Relaxed crystal structures

CaMn2Bi2 (P-3m1), relaxed in r2SCAN+rVV10:
{"group": "P-3m1", "cell": {"a": 4.597, "c": 7.558}, "sites": [["Ca", "1a", 0, 0, 0], ["Mn", "2d", "1/3", "2/3", 0.3833], ["Bi", "2d", "1/3", "2/3", 0.7518]]}

CaZn2Bi2 (P-3m1), relaxed in r2SCAN+rVV10:
{"group": "P-3m1", "cell": {"a": 4.54, "c": 7.535}, "sites": [["Ca", "1a", 0, 0, 0], ["Zn", "2d", "1/3", "2/3", 0.3717], ["Bi", "2d", "1/3", "2/3", 0.7467]]}

CaTl2Pb2 (C2/m), relaxed in r2SCAN+rVV10:
{"group": "C2/m", "cell": {"a": 11.155, "b": 4.595, "c": 8.283, "beta": 136.87}, "sites": [["Ca", "2a", 0, 0, 0], ["Tl", "4i", 0.4014, 0, 0.2074], ["Pb", "4i", 0.1989, 0, 0.5888]]}

CaTl2Pb2 (Cmmm), relaxed in r2SCAN+rVV10:
{"group": "Cmmm", "cell": {"a": 4.896, "b": 23.827, "c": 4.914}, "sites": [["Ca", "4i", 0, 0.0988, 0], ["Pb", "2b", 0.5, 0, 0], ["Pb", "2d", 0, 0, 0.5], ["Pb", "4j", 0.5, 0.1011, 0.5], ["Tl", "4i", 0.5, 0.2029, 0], ["Tl", "4j", 0, 0.2008, 0.5]]}

CaIn2Pb2 (Cmmm), relaxed in r2SCAN+rVV10:
{"group": "Cmmm", "cell": {"a": 4.835, "b": 23.133, "c": 4.914}, "sites": [["Ca", "4i", 0, 0.1026, 0], ["Pb", "2b", 0.5, 0, 0], ["Pb", "2d", 0, 0, 0.5], ["Pb", "4j", 0.5, 0.1063, 0.5], ["In", "4i", 0.5, 0.2073, 0], ["In", "4j", 0, 0.2044, 0.5]]}

CaCu2Ge2 (I4/mmm), relaxed in r2SCAN+rVV10:
{"group": "I4/mmm", "cell": {"a": 4.095, "c": 10.148}, "sites": [["Ca", "2a", 0, 0, 0], ["Cu", "4d", 0, 0.5, 0.25], ["Ge", "4e", 0, 0, 0.378]]}

CaIn2Bi2 (P63/mmc), relaxed in PBE:
{"group": "P6_3/mmc", "cell": {"a": 4.668, "c": 18.841}, "sites": [["Ca", "2a", 0, 0, 0], ["In", "4f", "1/3", "2/3", 0.1739], ["Bi", "4f", "2/3", "1/3", 0.1034]]}
